Relaxed structures: I41/a CaWO4(001) on Cmcm Ca3VN3(100)

2 cells of CaWO4(001) on 1 of Ca3VN3(100), with [100] along [001]; the film is strained by −1.2% and −3.4% in the plane and +2.1% along its normal. The learned potential PET-MAD placed the film on the substrate, for up to three pairs of terminations. DFT then relaxed up to 6 Å on each side of the interface, with the rest of the substrate held and the rest of the film rigid, and the same atoms of each slab alone.

The interface (50 Ca, 36 N, 56 O, 12 V and 14 W atoms), relaxed in r2SCAN+rVV10:
168
Lattice="5.0464 0 0 0 10.3174 0 0 0 60.48" pbc="T T F"
Ca 3.779 1.052 7.318
Ca 1.253 9.262 7.321
N 1.248 1.168 7.603
N 3.774 9.152 7.609
V 1.262 2.07 9.136
V 3.784 8.243 9.136
N 1.251 3.869 9.226
Ca 3.778 4.103 9.234
Ca 1.256 6.209 9.224
N 3.774 6.444 9.22
N 1.257 1.303 10.779
N 3.781 9.006 10.783
Ca 3.783 1.162 10.941
Ca 1.259 9.144 10.943
Ca 1.256 3.953 11.588
Ca 3.779 6.368 11.588
N 3.777 3.891 11.735
N 1.251 6.432 11.732
Ca 1.262 1.119 13.359
N 3.785 1.311 13.359
V 3.785 3.124 13.359
V 1.262 7.194 13.359
N 1.262 9.007 13.359
Ca 3.785 9.199 13.359
N 3.785 3.875 15.002
N 1.262 6.442 15.002
Ca 1.262 3.966 15.175
Ca 3.785 6.351 15.175
Ca 3.785 1.192 15.791
Ca 1.262 9.125 15.791
N 1.262 1.284 15.964
N 3.785 9.034 15.964
V 1.262 2.035 17.607
N 1.262 3.848 17.607
Ca 3.785 4.04 17.607
Ca 1.262 6.277 17.607
N 3.785 6.47 17.607
V 3.785 8.282 17.607
N 1.262 1.284 19.25
N 3.785 9.034 19.25
Ca 3.785 1.192 19.422
Ca 1.262 9.125 19.422
Ca 1.262 3.966 20.039
Ca 3.785 6.351 20.039
N 3.785 3.875 20.211
N 1.262 6.442 20.211
Ca 1.262 1.119 21.855
N 3.785 1.311 21.855
V 3.785 3.124 21.855
V 1.262 7.194 21.855
N 1.262 9.007 21.855
Ca 3.785 9.199 21.855
N 3.785 3.875 23.498
N 1.262 6.442 23.498
Ca 1.262 3.966 23.67
Ca 3.785 6.351 23.67
Ca 3.785 1.192 24.287
Ca 1.262 9.125 24.287
N 1.262 1.284 24.459
N 3.785 9.034 24.459
V 1.262 2.035 26.102
N 1.262 3.848 26.102
Ca 3.785 4.04 26.102
Ca 1.262 6.277 26.102
N 3.785 6.47 26.102
V 3.785 8.282 26.102
N 1.25 1.289 27.745
N 3.776 9.066 27.721
Ca 1.254 9.133 27.842
Ca 3.775 1.238 27.929
Ca 3.809 6.317 28.499
N 1.284 6.488 28.506
Ca 1.254 3.989 28.637
N 3.779 3.829 28.906
V 1.286 7.148 30.171
N 1.188 8.966 30.25
Ca 3.777 9.196 30.219
Ca 1.237 0.981 30.307
N 3.753 1.216 30.313
V 3.75 2.982 30.514
N 1.003 6.016 31.46
Ca 3.724 6.024 32.056
N 3.752 3.729 32.193
Ca 1.221 3.901 32.257
O 0.536 2.155 33.929
O 2.57 0.251 33.998
O 2.159 5.342 34.028
O 4.864 6.971 34.036
Ca 3.782 3.567 34.698
W 1.411 1.081 35.033
Ca 3.74 8.815 34.986
W 1.06 6.246 35.097
O 0.365 10.107 35.747
O 2.038 7.579 35.823
O 2.345 2.28 36.033
O 0.206 4.914 35.971
O 4.784 2.258 36.685
O 2.774 5.049 36.743
O 4.625 7.441 36.746
O 2.887 10.124 36.762
W 3.768 1.119 37.644
W 3.732 6.203 37.715
Ca 1.238 3.644 37.767
Ca 1.219 8.829 37.757
O 4.974 0.294 38.665
O 2.589 1.908 38.723
O 4.952 5.41 38.742
O 2.53 7.055 38.711
O 5.005 2.895 39.624
O 2.508 4.436 39.626
O 5.005 8.053 39.624
O 2.508 9.595 39.626
Ca 1.233 1.084 40.607
W 3.758 3.665 40.636
Ca 1.233 6.243 40.607
W 3.758 8.823 40.636
O 2.938 2.413 41.612
O 4.589 4.903 41.622
O 2.938 7.571 41.612
O 4.589 10.062 41.622
O 0.413 2.414 42.481
O 2.066 4.901 42.472
O 0.413 7.573 42.481
O 2.066 10.059 42.472
Ca 3.757 1.084 43.488
W 1.233 3.665 43.459
Ca 3.757 6.243 43.488
W 1.233 8.823 43.459
O 2.479 2.892 44.471
O 5.032 4.438 44.469
O 2.479 8.051 44.471
O 5.032 9.597 44.469
O 2.482 0.315 45.373
O 5.032 1.857 45.374
O 2.482 5.474 45.373
O 5.032 7.015 45.374
W 1.234 1.085 46.384
Ca 3.756 3.663 46.355
W 1.234 6.244 46.384
Ca 3.756 8.822 46.355
O 2.065 2.324 47.37
O 0.415 4.992 47.361
O 2.065 7.482 47.37
O 0.415 10.15 47.361
O 4.584 2.336 48.256
O 2.941 4.984 48.259
O 4.584 7.495 48.256
O 2.941 10.142 48.259
W 3.757 1.085 49.223
W 3.757 6.244 49.223
Ca 1.234 3.663 49.271
Ca 1.234 8.822 49.271
O 4.987 0.25 50.206
O 2.534 1.926 50.21
O 4.987 5.409 50.206
O 2.534 7.085 50.21
O 5.035 2.789 51.172
O 2.487 4.545 51.161
O 5.035 7.948 51.172
O 2.487 9.704 51.161
Ca 1.236 1.085 52.064
W 3.757 3.667 52.094
Ca 1.236 6.244 52.064
W 3.757 8.825 52.094
O 2.886 2.493 53.082
O 4.619 4.849 53.079
O 2.886 7.652 53.082
O 4.619 10.007 53.079

The strained slab of I41/a CaWO4(001) alone (14 Ca, 56 O and 14 W atoms), relaxed in r2SCAN+rVV10:
84
Lattice="5.0464 0 0 0 10.3174 0 0 0 33.6" pbc="T T F"
O 2.368 0.203 7.236
O 0.11 1.981 7.236
O 2.368 5.361 7.235
O 0.108 7.139 7.236
Ca 3.761 3.67 8.222
Ca 3.761 8.828 8.221
W 1.238 1.091 8.255
W 1.238 6.25 8.254
O 2.158 2.355 9.169
O 0.32 4.983 9.168
O 2.156 7.514 9.168
O 0.32 10.142 9.167
O 4.638 2.345 10.047
O 2.886 4.993 10.048
O 4.637 7.504 10.048
O 2.885 10.152 10.047
W 3.76 1.091 10.983
Ca 1.237 3.67 11.048
W 3.76 6.249 10.984
Ca 1.237 8.829 11.047
O 4.977 0.294 12.008
O 2.541 1.886 12.005
O 4.977 5.453 12.008
O 2.541 7.045 12.005
O 5.008 2.899 12.934
O 2.511 4.44 12.936
O 5.008 8.058 12.934
O 2.511 9.599 12.936
Ca 1.236 1.089 13.916
W 3.761 3.669 13.945
Ca 1.236 6.247 13.916
W 3.761 8.828 13.945
O 2.942 2.417 14.922
O 4.592 4.907 14.932
O 2.942 7.576 14.922
O 4.592 10.066 14.932
O 0.417 2.419 15.791
O 2.069 4.905 15.782
O 0.417 7.577 15.791
O 2.069 10.064 15.782
Ca 3.76 1.088 16.797
W 1.236 3.669 16.768
Ca 3.76 6.247 16.797
W 1.236 8.828 16.768
O 2.482 2.896 17.781
O 5.035 4.443 17.779
O 2.482 8.055 17.781
O 5.035 9.601 17.779
O 2.485 0.32 18.683
O 5.035 1.861 18.684
O 2.485 5.478 18.683
O 5.035 7.02 18.684
W 1.238 1.09 19.694
Ca 3.76 3.668 19.665
W 1.238 6.249 19.694
Ca 3.76 8.827 19.665
O 2.068 2.328 20.68
O 0.418 4.996 20.671
O 2.068 7.487 20.68
O 0.418 10.155 20.671
O 4.587 2.341 21.565
O 2.944 4.988 21.569
O 4.587 7.5 21.565
O 2.944 10.147 21.569
W 3.76 1.089 22.533
W 3.76 6.248 22.533
Ca 1.237 3.668 22.581
Ca 1.237 8.826 22.581
O 4.99 0.255 23.515
O 2.537 1.931 23.519
O 4.99 5.413 23.515
O 2.537 7.089 23.519
O 5.038 2.794 24.482
O 2.49 4.55 24.471
O 5.038 7.953 24.482
O 2.49 9.708 24.471
Ca 1.239 1.089 25.374
W 3.76 3.671 25.403
Ca 1.239 6.248 25.374
W 3.76 8.83 25.403
O 2.889 2.498 26.392
O 4.622 4.853 26.389
O 2.889 7.657 26.392
O 4.622 10.012 26.389
